Relaxed structures from a DFT study of the 180° domain wall on (10-10) in wurtzite Al0.833Ca0.083Hf0.083N

They can include metastable forms and reference structures, such as a clean host or a free molecule. Learned potentials proposed many of the starting structures, and made any amorphous part.

The alloy with the wall at one place (Al90Ca9Hf9N108), relaxed in r2SCAN+rVV10:
216
Lattice="10.0802 0 0 0 9.6138 0 0.1048 1.583 25.0229" pbc="T T T"
Al 4.63 2.378 0.934
N 7.694 8.612 0.871
Ca 0.03 8.664 0.932
N 2.645 8.694 0.947
N 2.728 2.355 0.957
N 7.871 2.418 0.95
Al 9.848 2.373 0.983
Al 4.757 5.512 0.959
Al 9.81 5.502 1.049
Al 4.617 8.694 0.955
N 2.913 5.53 1.128
N 7.845 5.534 1.097
N 5.193 0.759 1.739
Hf 7.241 0.674 1.825
N 5.356 3.912 1.82
N 5.305 7.103 1.805
Al 2.21 0.751 1.872
N 0.285 3.926 1.884
Al 7.232 3.948 1.874
Al 2.212 3.98 1.862
Al 7.211 7.12 1.907
N 0.333 0.967 2.04
Al 2.266 7.032 1.969
N 0.42 6.832 2.091
N 2.882 0.472 3.579
Al 4.708 0.679 3.602
Al 4.702 4.004 3.63
N 2.86 4.111 3.589
Al 4.756 7.12 3.63
N 7.844 4.017 3.675
Al 9.779 3.951 3.724
N 7.904 7.083 3.713
N 7.918 0.612 3.775
Al 9.819 0.737 3.772
Al 9.809 7.048 3.773
N 2.853 7.128 3.814
N 5.538 8.725 4.171
N 5.21 2.382 4.524
Al 2.226 5.508 4.575
N 5.368 5.551 4.613
Al 7.265 5.56 4.625
Al 7.33 8.635 4.601
N 0.252 8.709 4.649
Al 2.171 8.708 4.57
Ca 2.251 2.301 4.678
Hf 7.342 2.322 4.743
N 9.998 2.351 4.727
N 0.297 5.485 4.728
Ca 4.852 8.723 6.264
N 2.863 5.345 6.39
N 2.58 8.828 6.437
Al 4.739 2.386 6.475
Al 4.78 5.424 6.45
N 7.85 5.487 6.476
Al 9.763 5.469 6.519
N 7.842 8.648 6.507
Al 9.799 8.709 6.511
Al 9.802 2.352 6.601
N 7.957 2.395 6.689
N 2.917 2.295 6.84
N 5.604 0.94 7.021
N 0.255 0.711 7.44
Al 2.188 0.733 7.446
Al 7.341 0.74 7.362
N 0.311 3.936 7.434
Al 2.252 3.885 7.447
N 5.361 3.924 7.383
Al 7.255 3.943 7.445
Al 7.192 7.03 7.361
N 0.249 7.076 7.439
Hf 2.354 7.073 7.375
N 5.245 6.89 7.509
Ca 5.038 0.744 9.135
N 7.489 0.789 9.222
Al 0.401 0.722 9.349
Al 0.397 3.919 9.339
Al 5.391 3.931 9.337
N 7.345 3.906 9.318
N 2.293 3.999 9.318
N 7.346 6.956 9.261
N 2.385 0.661 9.371
Al 5.369 6.974 9.367
Al 0.379 7.065 9.37
N 2.307 7.053 9.416
Al 7.955 2.339 10.149
N 9.857 2.318 10.179
Al 2.88 2.427 10.203
Al 7.955 5.415 10.169
Hf 7.848 8.721 10.154
N 9.914 8.696 10.213
Al 2.908 5.471 10.295
N 4.794 5.463 10.264
N 9.861 5.499 10.255
N 4.842 8.456 10.348
Al 2.926 8.627 10.272
N 4.739 2.551 10.352
N 2.16 2.559 11.861
N 7.394 2.307 11.988
Al 0.354 2.368 12.012
N 7.274 5.359 11.959
N 2.256 8.504 11.952
Al 5.441 2.328 12.054
Al 5.337 5.426 12.07
Al 0.445 5.46 12.078
N 2.346 5.506 12.129
Al 0.437 8.687 12.064
Al 5.355 8.712 12.118
N 7.331 8.798 12.15
Al 7.932 3.843 12.931
Al 2.883 3.856 12.945
N 9.811 3.927 12.948
N 4.83 3.878 13.032
Hf 7.861 7.014 12.971
Al 2.914 7.121 12.971
N 4.913 7.068 13.028
N 9.897 7.085 12.974
N 5.041 10.334 12.971
N 9.93 10.308 12.985
Ca 2.769 10.392 13.034
Al 7.96 10.419 12.966
N 2.203 3.563 14.647
N 7.391 3.887 14.744
N 2.292 7.368 14.708
Al 0.368 3.818 14.759
Al 5.45 3.898 14.829
Al 0.455 7.138 14.817
Al 5.411 10.373 14.791
N 7.352 10.452 14.769
Al 5.352 7.041 14.881
N 7.315 6.971 14.911
Al 0.414 10.328 14.894
N 2.223 10.293 15.203
N 9.823 2.272 15.719
Al 7.949 2.378 15.714
Ca 2.767 5.428 15.737
N 4.999 5.459 15.735
N 9.981 5.514 15.688
N 4.914 8.73 15.727
Al 2.891 2.27 15.793
N 4.834 2.304 15.752
Al 7.998 5.375 15.775
Al 2.932 8.736 15.793
Hf 7.862 8.744 15.762
N 9.901 8.689 15.807
Al 0.447 2.353 17.507
N 7.28 2.366 17.505
N 7.311 5.328 17.472
Al 5.459 5.443 17.535
Al 5.373 2.33 17.58
N 2.363 2.356 17.635
Al 0.44 5.485 17.604
Al 0.559 8.696 17.635
Al 5.282 8.744 17.608
N 7.189 8.851 17.628
N 2.466 8.7 17.661
N 2.283 5.438 17.907
N 9.754 3.885 18.192
Al 7.921 3.909 18.448
N 4.853 7.08 18.439
N 4.908 3.895 18.535
N 10.014 10.325 18.487
Al 2.913 10.368 18.535
Al 2.996 3.888 18.601
N 0.141 7.129 18.553
Al 2.824 7.059 18.588
N 4.854 10.353 18.575
Hf 7.951 10.417 18.595
Ca 7.976 7.028 18.684
Ca 0.379 3.973 20.313
N 2.345 10.372 20.34
N 2.631 3.829 20.397
Al 5.413 3.85 20.399
N 7.401 3.912 20.363
Al 0.492 7.152 20.429
Al 0.439 10.338 20.411
N 2.502 7.12 20.503
Hf 5.226 7.125 20.488
N 7.288 10.343 20.524
Al 5.385 10.378 20.45
N 7.21 7.152 20.8
N 9.879 8.731 21.201
N 9.791 2.14 21.348
Al 2.978 2.3 21.344
Al 2.931 5.366 21.348
Al 2.862 8.847 21.32
N 4.902 2.297 21.377
Al 7.948 2.327 21.4
N 4.852 5.369 21.441
Al 7.945 5.5 21.38
N 9.774 5.795 21.433
Al 7.981 8.772 21.377
N 4.767 8.885 21.433
N 2.207 5.24 23.021
N 2.204 8.993 23.002
Al 0.418 2.278 23.089
Al 0.373 8.796 23.056
N 7.356 8.9 23.132
N 2.335 2.301 23.154
Al 5.436 2.313 23.22
N 7.334 2.337 23.227
N 7.379 5.315 23.171
Al 5.489 5.407 23.227
Al 0.38 5.491 23.152
Al 5.468 8.821 23.219
N 9.831 10.338 23.8
Al 2.873 3.863 24.039
Ca 2.815 7.128 23.978
Al 2.882 10.355 24.025
Al 8.02 10.382 24.023
Al 8.049 3.846 24.072
N 4.827 3.893 24.076
N 9.936 3.869 24.06
N 5.317 7.112 24.093
Hf 7.788 7.127 24.08
N 9.976 7.154 24.11
N 4.82 10.34 24.09

The alloy with the wall at one place (Al90Ca9Hf9N108), relaxed in r2SCAN+rVV10:
216
Lattice="10.0802 0 0 0 9.6138 0 0.1048 1.583 25.0229" pbc="T T T"
Al 4.636 2.367 0.949
N 7.877 2.423 0.941
N 7.697 8.604 0.863
Ca 0.036 8.656 0.927
N 2.735 2.347 0.963
Al 9.855 2.372 0.974
Al 4.763 5.507 0.984
Al 9.815 5.498 1.041
N 2.649 8.687 0.95
Al 4.619 8.687 0.968
N 2.92 5.522 1.143
N 7.847 5.534 1.091
N 5.2 0.747 1.765
Hf 7.25 0.672 1.806
N 5.357 3.897 1.849
N 5.308 7.104 1.834
Al 2.212 0.744 1.876
N 0.297 3.924 1.873
Al 2.224 3.971 1.873
Al 7.233 3.951 1.864
Al 7.214 7.116 1.908
N 0.332 0.962 2.029
Al 2.266 7.025 1.977
N 0.418 6.826 2.087
N 2.876 0.468 3.583
Al 4.705 0.659 3.634
N 2.868 4.092 3.607
Al 4.709 3.978 3.672
N 7.849 4.039 3.654
Al 9.782 3.961 3.701
Al 4.747 7.116 3.666
N 7.894 7.088 3.715
N 7.904 0.592 3.756
Al 9.809 0.726 3.754
Al 9.804 7.046 3.765
N 2.845 7.119 3.815
N 5.497 8.714 4.254
N 5.233 2.339 4.596
Al 2.239 5.501 4.587
N 5.362 5.538 4.634
Al 7.257 5.563 4.627
Al 7.301 8.63 4.612
N 0.247 8.704 4.63
Al 2.176 8.699 4.58
Ca 2.239 2.287 4.695
Hf 7.37 2.337 4.702
N 9.969 2.357 4.698
N 0.305 5.48 4.719
N 2.863 5.365 6.409
Ca 4.872 8.743 6.384
N 2.562 8.816 6.449
Al 4.793 5.438 6.481
Al 9.752 5.445 6.492
N 7.847 5.47 6.455
N 7.801 8.666 6.505
Al 9.746 8.721 6.465
Al 4.754 2.342 6.566
Al 9.763 2.361 6.561
N 7.9 2.398 6.654
N 2.9 2.266 6.845
N 5.563 0.931 7.325
N 0.176 0.719 7.366
Al 7.337 0.761 7.431
N 5.35 3.929 7.437
Al 7.239 7.016 7.393
N 0.195 7.08 7.42
Hf 2.258 7.074 7.381
Al 2.084 0.728 7.454
N 0.324 3.923 7.456
Al 2.255 3.87 7.474
Al 7.234 3.947 7.471
N 5.35 6.868 7.566
N 7.957 0.831 9.23
N 7.891 3.942 9.234
N 7.895 6.936 9.2
N 2.287 0.658 9.32
Ca 4.621 0.738 9.29
Al 9.974 0.751 9.267
Al 4.742 3.933 9.285
Al 9.787 3.924 9.273
N 2.812 3.971 9.264
Al 4.777 7.007 9.34
Al 9.782 7.015 9.269
N 2.816 7.089 9.347
Al 7.204 5.412 10.137
N 0.229 2.373 10.224
Al 2.133 2.381 10.157
Al 7.306 2.388 10.154
N 0.336 5.496 10.185
Al 2.249 5.479 10.249
N 0.1 8.641 10.224
Al 2.083 8.655 10.213
Hf 7.459 8.711 10.152
N 5.479 2.547 10.275
N 5.305 5.475 10.275
N 5.473 8.466 10.309
N 2.927 2.569 11.791
N 7.901 5.35 11.908
N 2.867 8.474 11.854
N 7.848 2.297 12
Al 4.764 2.452 11.968
Al 9.816 5.438 11.987
Al 4.718 8.603 12.021
Al 9.759 2.276 12.068
N 2.775 5.506 12.098
Al 4.689 5.456 12.091
Al 9.83 8.781 12.127
N 7.895 8.844 12.172
Al 7.172 0.821 12.896
Al 7.284 3.843 12.886
N 0.235 3.892 12.881
Al 2.187 3.857 12.858
Hf 7.399 7.022 12.938
N 0.115 7.083 12.919
Al 2.188 7.122 12.877
N 5.203 10.319 12.883
N 5.371 3.932 12.983
N 5.33 7.061 12.999
N 0.19 10.333 13.015
Ca 2.551 10.367 13.004
N 2.227 3.564 14.678
N 2.256 7.394 14.698
Al 0.372 3.813 14.791
N 7.458 3.909 14.772
Al 0.41 7.143 14.837
Al 5.323 10.377 14.832
N 7.248 10.486 14.769
Al 5.495 3.917 14.871
Al 5.373 7.06 14.918
Al 0.475 10.338 14.891
N 7.386 6.992 14.953
N 2.302 10.308 15.229
N 9.835 2.253 15.727
Al 7.965 2.375 15.691
Ca 2.779 5.452 15.691
N 5.01 5.476 15.735
N 9.994 5.512 15.701
N 4.893 8.722 15.726
Hf 7.895 8.799 15.722
Al 2.914 2.293 15.812
N 4.838 2.336 15.762
Al 8.042 5.385 15.788
Al 2.927 8.725 15.797
N 9.924 8.716 15.816
Al 0.459 2.35 17.516
N 7.297 2.367 17.499
N 7.319 5.325 17.476
Al 5.47 5.447 17.543
Al 5.394 2.337 17.59
N 2.372 2.359 17.65
Al 0.465 5.483 17.607
Al 0.569 8.696 17.642
Al 5.3 8.748 17.607
N 7.204 8.865 17.59
N 2.474 8.695 17.667
N 2.312 5.44 17.884
N 9.771 3.887 18.195
Al 7.937 3.91 18.447
N 4.87 7.086 18.437
N 4.92 3.899 18.54
N 10.025 10.323 18.494
Al 2.923 10.367 18.534
Al 3.007 3.893 18.601
N 0.154 7.124 18.554
Al 2.837 7.057 18.586
N 4.868 10.355 18.572
Hf 7.961 10.417 18.587
Ca 7.984 7.043 18.657
Ca 0.389 3.968 20.317
N 2.358 10.369 20.343
N 2.643 3.832 20.398
Al 5.427 3.85 20.404
N 7.413 3.907 20.363
Al 0.501 7.148 20.427
Al 0.45 10.335 20.413
N 2.514 7.116 20.502
Hf 5.241 7.123 20.488
N 7.298 10.338 20.518
Al 5.396 10.376 20.452
N 7.226 7.15 20.784
N 9.891 8.727 21.201
N 9.801 2.135 21.349
Al 2.988 2.3 21.344
Al 2.873 8.842 21.321
N 4.913 2.295 21.379
Al 7.958 2.322 21.397
Al 2.943 5.367 21.352
N 4.865 5.369 21.447
Al 7.957 5.499 21.372
N 9.787 5.792 21.434
Al 7.993 8.768 21.37
N 4.779 8.881 21.436
N 2.222 5.24 23.028
N 2.217 8.988 23.005
Al 0.428 2.274 23.088
Al 0.384 8.791 23.055
N 7.363 8.895 23.124
N 2.346 2.298 23.156
Al 5.445 2.309 23.225
N 7.343 2.333 23.225
N 7.387 5.315 23.164
Al 5.497 5.404 23.235
Al 0.393 5.49 23.152
Al 5.476 8.817 23.226
N 9.84 10.333 23.797
Al 2.884 3.859 24.045
Ca 2.826 7.126 23.992
Al 2.892 10.351 24.029
Al 8.029 10.376 24.017
Al 8.058 3.846 24.063
N 4.84 3.888 24.088
N 9.945 3.867 24.055
N 5.328 7.108 24.111
Hf 7.796 7.125 24.075
N 9.985 7.151 24.108
N 4.83 10.336 24.1

The alloy with the wall at one place (Al90Ca9Hf9N108), relaxed in r2SCAN+rVV10:
216
Lattice="10.0802 0 0 0 9.6138 0 0.1048 1.583 25.0229" pbc="T T T"
Al 4.625 2.369 0.946
N 7.866 2.424 0.945
N 7.686 8.605 0.864
Ca 0.025 8.659 0.925
N 2.64 8.689 0.949
N 2.725 2.349 0.961
Al 9.844 2.374 0.976
Al 4.752 5.508 0.982
Al 9.806 5.501 1.043
Al 4.61 8.687 0.965
N 2.909 5.524 1.141
N 7.837 5.535 1.094
N 5.19 0.748 1.76
Hf 7.24 0.673 1.81
N 5.348 3.898 1.845
N 5.299 7.105 1.831
Al 2.203 0.746 1.875
N 0.289 3.926 1.873
Al 2.216 3.973 1.872
Al 7.224 3.952 1.867
Al 7.205 7.118 1.91
N 0.324 0.964 2.027
Al 2.258 7.027 1.975
N 0.41 6.829 2.086
N 2.871 0.471 3.581
Al 4.699 0.661 3.631
N 2.864 4.094 3.605
Al 4.705 3.98 3.67
N 7.845 4.039 3.655
Al 9.778 3.963 3.701
Al 4.743 7.118 3.663
N 7.891 7.09 3.715
N 7.902 0.595 3.758
Al 9.806 0.728 3.755
Al 9.8 7.049 3.764
N 2.841 7.121 3.811
N 5.496 8.717 4.248
N 5.23 2.341 4.592
Al 2.238 5.504 4.585
N 5.361 5.54 4.632
Al 7.256 5.564 4.628
Al 7.3 8.633 4.612
N 0.245 8.706 4.629
Al 2.174 8.701 4.578
Ca 2.237 2.29 4.693
Hf 7.367 2.338 4.706
N 9.967 2.359 4.697
N 0.304 5.482 4.716
N 2.867 5.369 6.406
Ca 4.876 8.746 6.38
N 2.565 8.818 6.444
Al 4.797 5.441 6.48
Al 9.755 5.448 6.49
N 7.85 5.473 6.456
N 7.803 8.668 6.504
Al 9.747 8.722 6.464
Al 4.759 2.345 6.562
Al 9.765 2.365 6.561
N 7.904 2.402 6.657
N 2.905 2.268 6.842
N 5.573 0.934 7.318
N 0.176 0.721 7.36
Al 2.082 0.73 7.443
Al 7.346 0.763 7.437
N 5.356 3.931 7.433
Al 7.243 7.019 7.394
N 0.202 7.08 7.42
Hf 2.266 7.077 7.382
N 0.332 3.927 7.454
Al 2.263 3.874 7.471
Al 7.24 3.95 7.474
N 5.354 6.873 7.562
N 7.974 0.831 9.236
N 7.902 3.942 9.239
N 7.903 6.94 9.2
N 2.273 0.661 9.306
Ca 4.614 0.74 9.273
Al 9.993 0.752 9.268
Al 4.759 3.929 9.281
Al 9.797 3.931 9.271
N 2.828 3.977 9.258
Al 4.791 7.014 9.338
Al 9.79 7.012 9.27
N 2.831 7.094 9.348
Al 2.148 2.387 10.146
Al 7.237 5.415 10.147
N 0.243 2.389 10.219
Al 7.316 2.385 10.161
N 0.35 5.497 10.196
Al 2.262 5.484 10.248
N 0.111 8.632 10.219
Al 2.092 8.659 10.21
Hf 7.465 8.712 10.16
N 5.487 2.534 10.267
N 5.335 5.476 10.26
N 5.476 8.481 10.307
N 2.945 2.548 11.775
N 7.949 5.367 11.925
N 2.862 8.514 11.856
N 7.859 2.305 12.006
Al 9.772 2.306 12.046
Al 4.789 2.423 11.967
Al 9.882 5.446 12.019
Al 4.715 8.646 12.018
Al 4.706 5.449 12.052
N 2.798 5.508 12.085
Al 9.847 8.743 12.111
N 7.907 8.803 12.181
Al 7.302 3.845 12.915
Al 2.249 3.855 12.882
Hf 7.336 7.011 12.949
Al 2.237 7.133 12.91
N 0.152 10.334 12.95
N 0.314 3.886 12.958
N 5.421 3.936 12.958
N 0.247 7.09 12.959
N 5.309 7.065 12.971
N 5.27 10.32 12.95
Ca 2.429 10.388 13.015
Al 7.229 10.427 12.953
N 2.934 3.544 14.573
N 2.86 7.404 14.643
Al 4.759 3.801 14.713
N 7.882 3.893 14.734
Al 9.828 3.919 14.826
Al 9.912 7.035 14.849
Al 4.698 7.16 14.773
Al 9.831 10.38 14.766
N 7.886 10.474 14.756
N 7.935 6.927 14.88
Al 4.764 10.335 14.871
N 2.968 10.294 15.2
N 5.175 5.487 15.612
N 0.342 2.294 15.658
Al 2.293 2.267 15.732
N 5.394 2.308 15.69
Al 7.278 2.388 15.669
Ca 2.563 5.439 15.689
Al 7.198 5.364 15.685
N 0.247 5.491 15.713
N 0.174 8.725 15.738
N 5.402 8.695 15.675
Hf 7.465 8.734 15.734
Al 2.267 8.743 15.751
N 7.164 5.28 17.486
Al 5.383 2.315 17.602
N 7.311 2.34 17.567
Al 0.426 2.362 17.554
Al 5.324 5.433 17.565
Al 0.475 5.473 17.585
Al 5.303 8.721 17.616
N 2.344 2.348 17.651
Al 0.49 8.69 17.679
N 2.394 8.703 17.657
N 7.245 8.8 17.708
N 2.337 5.431 17.909
N 9.733 3.906 18.186
Al 7.907 3.902 18.427
N 4.795 7.088 18.419
N 4.866 3.86 18.541
N 4.848 10.327 18.549
N 10.01 10.333 18.508
Al 2.904 10.355 18.5
Al 2.971 3.862 18.612
N 0.146 7.099 18.567
Al 2.78 7.074 18.584
Hf 7.964 10.393 18.629
Ca 7.992 6.93 18.656
Ca 0.35 3.982 20.314
N 2.351 10.365 20.33
N 2.6 3.826 20.407
Al 5.41 3.845 20.402
N 7.392 3.916 20.361
Al 0.481 7.149 20.441
Al 0.445 10.341 20.422
N 2.485 7.121 20.506
Hf 5.218 7.122 20.472
N 7.272 10.344 20.547
Al 5.375 10.371 20.451
N 7.202 7.147 20.772
N 9.871 8.733 21.201
N 9.785 2.142 21.348
Al 2.964 2.297 21.343
Al 2.916 5.366 21.347
Al 2.854 8.842 21.319
N 4.89 2.294 21.374
Al 7.939 2.327 21.402
N 4.842 5.371 21.436
Al 7.93 5.501 21.382
N 9.759 5.799 21.445
Al 7.969 8.763 21.369
N 4.762 8.873 21.433
N 2.206 5.244 23.029
N 2.199 8.993 23.002
Al 0.412 2.279 23.089
Al 0.366 8.795 23.056
N 7.348 8.89 23.128
N 2.329 2.299 23.157
Al 5.428 2.309 23.221
N 7.326 2.336 23.229
N 7.365 5.315 23.169
Al 5.476 5.407 23.23
Al 0.377 5.492 23.157
Al 5.461 8.813 23.223
N 9.823 10.338 23.795
Al 2.869 3.861 24.043
Ca 2.809 7.131 23.991
Al 2.878 10.353 24.028
Al 8.012 10.376 24.017
Al 8.041 3.847 24.068
N 4.823 3.889 24.083
N 9.928 3.87 24.056
N 5.309 7.108 24.108
Hf 7.783 7.124 24.08
N 9.971 7.155 24.11
N 4.816 10.335 24.095
